Relaxed point defects in W5N6 (P63/mcm)

Each is one defect in a periodic cell, named by the atoms that it adds and removes. Nearby atoms may have rearranged, and its site needn't be the most stable one. Unless it was free, the lattice is the bulk crystal's, which may come from another functional.

One interstitial Mg atom (MgN48W40), relaxed in r2SCAN with the lattice free:
89
Lattice="4.8823 8.4563 0 4.8823 -8.4563 0 0 0 -11.2634" pbc="T T T"
N 4.08 -7.067 -9.784
N 4.063 -4.236 -9.802
N 1.637 -2.835 -9.802
N 6.513 -2.823 -9.78
N 4.08 -1.405 -9.784
N 1.636 -0.007 -9.78
N 6.518 -0.008 -9.78
N 4.071 1.405 -9.78
N 1.631 2.808 -9.78
N 6.519 2.82 -9.802
N 4.059 4.221 -9.784
N 4.071 7.037 -9.78
W 4.885 -5.652 -8.445
W 2.446 -4.236 -8.402
W 4.885 -2.819 -8.445
W 2.453 -1.415 -8.445
W 7.328 -1.417 -8.443
W 0.007 -0.012 -8.444
W 4.889 -0.003 -8.444
W 2.446 1.402 -8.443
W 7.335 1.4 -8.445
W 4.882 2.817 -8.445
W 2.441 4.221 -8.444
W 4.882 5.625 -8.445
N 4.075 -7.058 -7.109
N 4.076 -4.236 -7.101
N 1.631 -2.824 -7.101
N 6.512 -2.825 -7.109
N 4.075 -1.413 -7.109
N 1.634 -0.009 -7.109
N 6.517 -0.006 -7.109
N 4.074 1.405 -7.109
N 1.63 2.81 -7.109
N 6.513 2.809 -7.101
N 4.069 4.221 -7.109
N 4.074 7.037 -7.109
W 4.892 -5.648 -5.633
W 4.892 -2.823 -5.633
W 2.446 -1.411 -5.633
W 7.328 -1.417 -5.633
W 2.446 1.402 -5.633
W 7.328 1.396 -5.633
W 4.882 2.809 -5.633
W 4.882 5.633 -5.633
N 3.261 -5.648 -4.166
N 5.705 -4.236 -4.158
N 3.261 -2.824 -4.166
N 0.816 -1.413 -4.158
N 5.7 -1.42 -4.158
N 3.257 -0.009 -4.158
N 8.14 -0.006 -4.158
N 0.818 1.405 -4.158
N 5.699 1.398 -4.158
N 3.262 2.81 -4.158
N 5.698 4.221 -4.166
N 3.262 5.631 -4.158
W 2.446 -4.236 -2.865
W 4.892 -5.64 -2.822
W 4.892 -2.831 -2.822
W 2.439 -1.415 -2.822
W 7.328 -1.417 -2.824
W 0.002 -0.003 -2.822
W 4.885 -0.012 -2.822
W 2.446 1.402 -2.824
W 7.321 1.4 -2.822
W 4.889 2.804 -2.822
W 2.451 4.221 -2.822
W 4.889 5.637 -2.822
N 3.255 -5.637 -1.464
N 5.715 -4.236 -1.483
N 3.255 -2.835 -1.464
N 0.811 -1.405 -1.483
N 5.703 -1.42 -1.487
N 3.256 -0.007 -1.487
N 8.138 -0.008 -1.487
N 0.821 1.405 -1.487
N 5.694 1.39 -1.483
N 3.261 2.808 -1.487
N 5.711 4.221 -1.464
N 3.261 5.634 -1.487
W 4.935 -5.673 -0.002
Mg 2.446 -4.236 -0.002
W 4.935 -2.798 -0.002
W 2.446 -1.361 -0.002
W 7.328 -1.417 -0.002
W 7.328 1.346 -0.002
W 2.446 1.402 -0.002
W 4.839 2.783 -0.002
W 4.839 5.658 -0.002
